Relaxed crystal structures

NaSrFe2O6 (P4/mmm), relaxed in r2SCAN+U:
{"group": "P4/mmm", "cell": {"a": 3.788, "c": 7.605}, "sites": [["Na", "1a", 0, 0, 0], ["Sr", "1b", 0, 0, 0.5], ["Fe", "2h", 0.5, 0.5, 0.2422], ["O", "1c", 0.5, 0.5, 0], ["O", "1d", 0.5, 0.5, 0.5], ["O", "4i", 0, 0.5, 0.2525]]}

SrCaFe2O6 (Fm-3m), relaxed in r2SCAN+U:
{"group": "Fm-3m", "cell": {"a": 7.631}, "sites": [["Sr", "4a", 0, 0, 0], ["Ca", "4b", 0.5, 0.5, 0.5], ["Fe", "8c", 0.25, 0.25, 0.25], ["O", "24d", 0, 0.25, 0.25]]}

BaFe2O6 (P-31m), relaxed in r2SCAN+U:
{"group": "P-31m", "cell": {"a": 4.948, "c": 5.711}, "sites": [["Ba", "1a", 0, 0, 0], ["Fe", "2d", "1/3", "2/3", 0.5], ["O", "6k", 0.3912, 0, 0.3179]]}

SrCaFe2O6 (Imm2), relaxed in r2SCAN+U:
{"group": "Imm2", "cell": {"a": 5.385, "b": 7.593, "c": 5.425}, "sites": [["Sr", "2a", 0, 0, 0], ["Ca", "2b", 0, 0.5, 0.0079], ["Fe", "4d", 0, 0.2501, 0.5008], ["O", "2a", 0, 0, 0.4586], ["O", "2b", 0, 0.5, 0.5644], ["O", "8e", 0.2433, 0.2782, 0.2432]]}
